Relaxed crystal structures

Li8Sb2O8(O2) (P-1), relaxed in r2SCAN:
{"group": "P-1", "cell": {"a": 5.296, "b": 8.111, "c": 5.102, "alpha": 98.13, "beta": 97.93, "gamma": 114.45}, "sites": [["Sb", "2i", 0.1166, 0.2163, 0.0566], ["Li", "2i", 0.2686, 0.0382, 0.4636], ["Li", "2i", 0.7261, 0.3707, 0.0532], ["Li", "2i", 0.8243, 0.3393, 0.5391], ["Li", "1d", 0.5, 0, 0], ["Li", "1h", 0.5, 0.5, 0.5], ["O", "2i", 0.8725, -0.0028, 0.2085], ["O", "2i", 0.3947, 0.425, 0.8831], ["O", "2i", 0.0852, 0.408, 0.2988], ["O", "2i", 0.4593, 0.2383, 0.2839], ["O", "2i", 0.7834, 0.1829, 0.7968]]}

Li3SbO4 (C2/c), relaxed in r2SCAN:
{"group": "C2/c", "cell": {"a": 10.798, "b": 5.887, "c": 5.247, "beta": 113.79}, "sites": [["Sb", "4e", 0, 0.143, 0.25], ["Li", "4e", 0, 0.616, 0.25], ["Li", "8f", 0.2353, 0.3897, 0.257], ["O", "8f", 0.1085, 0.1099, 1.0138], ["O", "8f", 0.1231, 0.3641, 0.4898]]}

Li3SbO4 (Cmmm), relaxed in r2SCAN:
{"group": "Cmmm", "cell": {"a": 6.108, "b": 8.042, "c": 3.054}, "sites": [["Sb", "2a", 0, 0, 0], ["Li", "2b", 0.5, 0, 0], ["Li", "4f", 0.25, 0.25, 0.5], ["O", "4h", 0.2259, 0, 0.5], ["O", "4i", 0, 0.2381, 0]]}
